Relaxed structures: P42/nmc HgI2(001) on Pnna BiNbO4(100)

6 cells of HgI2(001) on 2 of BiNbO4(100), with [1-20] along [001]; the film is strained by +4.5% and −4.3% in the plane and +0.0% along its normal. The learned potential PET-MAD placed the film on the substrate, for up to three pairs of terminations. DFT then relaxed up to 6 Å on each side of the interface, with the rest of the substrate held and the rest of the film rigid, and the same atoms of each slab alone.

The interface (28 Bi, 24 Hg, 48 I, 28 Nb and 112 O atoms), relaxed in r2SCAN+rVV10:
240
Lattice="-9.9596 0 0 -4.9798 -11.6724 0 0 0 57.6" pbc="T T F"
O -11.951 -7.348 6.873
O -6.971 -7.348 6.873
O -10.351 -9.767 7.109
O -5.371 -9.767 7.109
O -7.497 -2.472 7.29
O -2.517 -2.472 7.29
Bi -8.702 -5.601 7.677
Bi -3.722 -5.601 7.677
O -10.098 -4 7.696
O -5.118 -4 7.696
Bi -14.102 -11.251 7.936
Bi -9.122 -11.251 7.936
Nb -11.257 -8.409 8.085
Nb -6.277 -8.409 8.085
Nb -6.385 -2.885 8.56
Nb -1.405 -2.885 8.56
O -12.678 -9.646 8.691
O -7.698 -9.646 8.691
O -9.757 -7.335 8.784
O -4.777 -7.335 8.784
O -5.551 -1.041 8.874
O -0.572 -1.041 8.874
O -7.366 -4.746 9.079
O -2.386 -4.746 9.079
O -9.842 -10.273 9.797
O -4.863 -10.273 9.797
O -12.274 -7.442 9.786
O -7.295 -7.442 9.786
O -7.517 -2.264 10.209
O -2.537 -2.264 10.209
Nb -13.611 -8.726 10.388
Nb -8.631 -8.726 10.388
O -10.128 -3.542 10.379
O -5.148 -3.542 10.379
Bi -11.303 -5.738 10.808
Bi -6.323 -5.738 10.808
Bi -6.152 -0.085 10.857
Bi -1.173 -0.085 10.857
Nb -8.762 -2.943 11.431
Nb -3.783 -2.943 11.431
O -9.901 -8.008 11.518
O -4.921 -8.008 11.518
O -12.505 -9.57 11.574
O -7.525 -9.57 11.574
O -7.951 -4.724 11.81
O -2.971 -4.724 11.81
O -9.508 -1.113 11.784
O -4.528 -1.113 11.784
O -10.377 -10.518 12.765
O -5.397 -10.518 12.765
O -12.032 -6.99 12.765
O -7.052 -6.99 12.765
O -9.935 -3.588 13.095
O -4.955 -3.588 13.095
O -7.495 -2.248 13.095
O -2.515 -2.248 13.095
Nb -11.204 -8.754 13.155
Nb -6.225 -8.754 13.155
Bi -8.591 -5.836 13.716
Bi -3.611 -5.836 13.716
Bi -8.839 0 13.716
Bi -3.859 0 13.716
O -12.474 -9.424 14.337
O -7.494 -9.424 14.337
O -9.935 -8.084 14.337
O -4.955 -8.084 14.337
Nb -6.225 -2.918 14.277
Nb -1.245 -2.918 14.277
O -7.053 -4.682 14.667
O -2.073 -4.682 14.667
O -10.377 -1.154 14.667
O -5.397 -1.154 14.667
O -9.542 -10.518 15.605
O -4.563 -10.518 15.605
O -12.867 -6.99 15.605
O -7.887 -6.99 15.605
O -9.984 -3.588 15.935
O -5.005 -3.588 15.935
O -7.445 -2.248 15.935
O -2.465 -2.248 15.935
Nb -8.715 -8.754 15.995
Nb -3.735 -8.754 15.995
Bi -11.329 -5.836 16.556
Bi -6.349 -5.836 16.556
Bi -6.101 0 16.556
Bi -1.121 0 16.556
Nb -8.715 -2.918 17.117
Nb -3.735 -2.918 17.117
O -12.425 -9.424 17.177
O -7.445 -9.424 17.177
O -9.984 -8.084 17.177
O -5.005 -8.084 17.177
O -7.887 -4.682 17.507
O -2.907 -4.682 17.507
O -9.542 -1.154 17.507
O -4.563 -1.154 17.507
O -10.377 -10.518 18.446
O -5.397 -10.518 18.446
O -12.032 -6.99 18.446
O -7.052 -6.99 18.446
Nb -11.204 -8.754 18.836
Nb -6.225 -8.754 18.836
O -9.935 -3.588 18.776
O -4.955 -3.588 18.776
O -7.495 -2.248 18.776
O -2.515 -2.248 18.776
Bi -8.591 -5.836 19.397
Bi -3.611 -5.836 19.397
Bi -8.839 0 19.397
Bi -3.859 0 19.397
O -12.474 -9.424 20.018
O -7.494 -9.424 20.018
O -9.935 -8.084 20.018
O -4.955 -8.084 20.018
Nb -6.225 -2.918 19.958
Nb -1.245 -2.918 19.958
O -7.053 -4.682 20.347
O -2.073 -4.682 20.347
O -10.377 -1.154 20.347
O -5.397 -1.154 20.347
O -14.46 -10.567 21.305
O -9.477 -10.565 21.308
O -12.909 -6.941 21.332
O -7.927 -6.934 21.349
O -9.895 -3.735 21.535
O -4.936 -3.723 21.544
O -7.528 -2.174 21.592
O -2.55 -2.185 21.589
Nb -13.653 -8.78 21.667
Nb -8.666 -8.777 21.665
Bi -11.114 -11.57 22.293
Bi -6.136 -11.588 22.284
Bi -11.284 -5.917 22.252
Bi -6.296 -5.908 22.264
O -12.298 -9.38 22.731
O -7.308 -9.378 22.722
Nb -8.793 -2.895 22.732
Nb -3.825 -2.882 22.735
O -9.922 -8.1 22.889
O -4.941 -8.11 22.894
O -7.567 -4.423 23.33
O -2.635 -4.447 23.299
O -10.151 -1.617 23.321
O -5.169 -1.59 23.33
O -10.061 -10.576 24.026
O -5.111 -10.61 24.015
O -11.911 -6.885 24.216
O -6.853 -6.869 24.273
O -7.708 -1.493 24.328
O -2.713 -1.516 24.311
O -9.726 -3.825 24.419
O -4.76 -3.792 24.432
Nb -11.045 -8.717 24.526
Nb -6.074 -8.742 24.533
Nb -1.195 -2.569 25.006
Nb -6.193 -2.539 25.021
Bi -8.292 -5.403 25.211
Bi -3.347 -5.415 25.165
Bi -8.746 -11.445 25.438
O -12.294 -9.843 25.398
O -7.383 -9.806 25.368
Bi -13.74 -11.403 25.46
O -4.931 -8.466 25.828
O -9.958 -8.255 25.812
O -2.083 -3.952 25.96
O -7.066 -3.898 26.024
O -10.492 -1.51 26.238
O -5.518 -1.436 26.212
I -11.324 -9.155 28.604
I -5.549 -6.975 28.555
I -9.806 -5.19 28.597
I -6.947 -11.069 28.688
I -3.791 -3.19 28.728
I -7.806 -1.404 28.742
Hg -6.61 -8.854 30.384
Hg -9.205 -3.174 30.442
Hg -12.458 -10.905 30.503
Hg -10.87 -7.139 30.456
Hg -5.051 -5.01 30.488
Hg -3.292 -1.123 30.543
I -4.481 -9.855 32.12
I -8.597 -7.924 32.079
I -2.806 -5.994 32.111
I -7.01 -4.052 32.176
I -1.111 -2.11 32.184
I -5.27 -0.131 32.19
I -7.327 -10.887 34.784
I -11.476 -8.941 34.784
I -5.667 -6.996 34.784
I -9.817 -5.051 34.784
I -4.007 -3.105 34.784
I -8.157 -1.16 34.784
Hg -9.392 -9.912 36.457
Hg -3.582 -7.967 36.457
Hg -7.732 -6.022 36.457
Hg -1.922 -4.076 36.457
Hg -6.072 -2.131 36.457
Hg -0.263 -0.185 36.457
I -4.44 -9.904 38.319
I -8.589 -7.959 38.319
I -2.78 -6.013 38.319
I -6.93 -4.068 38.319
I -1.12 -2.123 38.319
I -5.27 -0.177 38.319
I -7.322 -10.89 41.057
I -11.472 -8.944 41.057
I -5.662 -6.999 41.057
I -9.812 -5.053 41.057
I -4.003 -3.108 41.057
I -8.152 -1.163 41.057
Hg -12.319 -10.89 42.92
Hg -6.509 -8.945 42.92
Hg -10.659 -6.999 42.92
Hg -4.849 -5.054 42.92
Hg -8.999 -3.109 42.92
Hg -3.189 -1.163 42.92
I -4.421 -9.901 44.592
I -8.571 -7.956 44.592
I -2.761 -6.011 44.592
I -6.911 -4.065 44.592
I -1.101 -2.12 44.592
I -5.251 -0.174 44.592
I -7.343 -10.886 47.212
I -11.493 -8.941 47.212
I -5.683 -6.995 47.212
I -9.833 -5.05 47.212
I -4.024 -3.105 47.212
I -8.173 -1.159 47.212
Hg -9.397 -9.889 48.88
Hg -3.587 -7.944 48.88
Hg -7.737 -5.998 48.88
Hg -1.927 -4.053 48.88
Hg -6.077 -2.108 48.88
Hg -0.268 -0.162 48.88
I -4.464 -9.878 50.744
I -8.614 -7.933 50.744
I -2.804 -5.987 50.744
I -6.954 -4.042 50.744
I -1.144 -2.096 50.744
I -5.294 -0.151 50.744

The strained slab of P42/nmc HgI2(001) alone (24 Hg and 48 I atoms), relaxed in r2SCAN+rVV10:
72
Lattice="-9.9596 0 0 -4.9798 -11.6724 0 0 0 35.84" pbc="T T F"
I -7.446 -10.843 6.865
I -11.594 -8.915 6.869
I -5.774 -6.96 6.859
I -9.928 -5.019 6.864
I -4.125 -3.064 6.866
I -8.278 -1.125 6.864
Hg -12.254 -10.933 8.726
Hg -6.45 -8.967 8.724
Hg -10.601 -7.035 8.721
Hg -4.785 -5.083 8.719
Hg -8.933 -3.145 8.722
Hg -3.122 -1.189 8.723
I -4.414 -9.932 10.389
I -8.562 -7.981 10.395
I -2.752 -6.045 10.392
I -6.897 -4.094 10.394
I -1.087 -2.152 10.389
I -5.238 -0.2 10.398
I -7.336 -10.898 13.02
I -11.486 -8.953 13.02
I -5.676 -7.007 13.02
I -9.826 -5.062 13.02
I -4.016 -3.116 13.02
I -8.166 -1.171 13.02
Hg -9.401 -9.924 14.693
Hg -3.592 -7.978 14.693
Hg -7.741 -6.033 14.693
Hg -1.932 -4.087 14.693
Hg -6.082 -2.142 14.693
Hg -0.272 -0.197 14.693
I -4.449 -9.915 16.556
I -8.599 -7.97 16.556
I -2.789 -6.025 16.556
I -6.939 -4.079 16.556
I -1.129 -2.134 16.556
I -5.279 -0.189 16.556
I -7.332 -10.901 19.293
I -11.482 -8.956 19.293
I -5.672 -7.01 19.293
I -9.822 -5.065 19.293
I -4.012 -3.119 19.293
I -8.162 -1.174 19.293
Hg -12.328 -10.902 21.156
Hg -6.518 -8.956 21.156
Hg -10.668 -7.011 21.156
Hg -4.858 -5.065 21.156
Hg -9.008 -3.12 21.156
Hg -3.199 -1.175 21.156
I -4.431 -9.913 22.829
I -8.58 -7.967 22.829
I -2.771 -6.022 22.829
I -6.92 -4.076 22.829
I -1.111 -2.131 22.829
I -5.26 -0.186 22.829
I -7.353 -10.898 25.448
I -11.502 -8.952 25.448
I -5.693 -7.007 25.448
I -9.843 -5.061 25.448
I -4.033 -3.116 25.448
I -8.183 -1.171 25.448
Hg -9.406 -9.901 27.116
Hg -3.597 -7.955 27.116
Hg -7.747 -6.01 27.116
Hg -1.937 -4.064 27.116
Hg -6.087 -2.119 27.116
Hg -0.277 -0.174 27.116
I -4.473 -9.889 28.981
I -8.623 -7.944 28.981
I -2.813 -5.999 28.981
I -6.963 -4.053 28.981
I -1.153 -2.108 28.981
I -5.303 -0.162 28.981
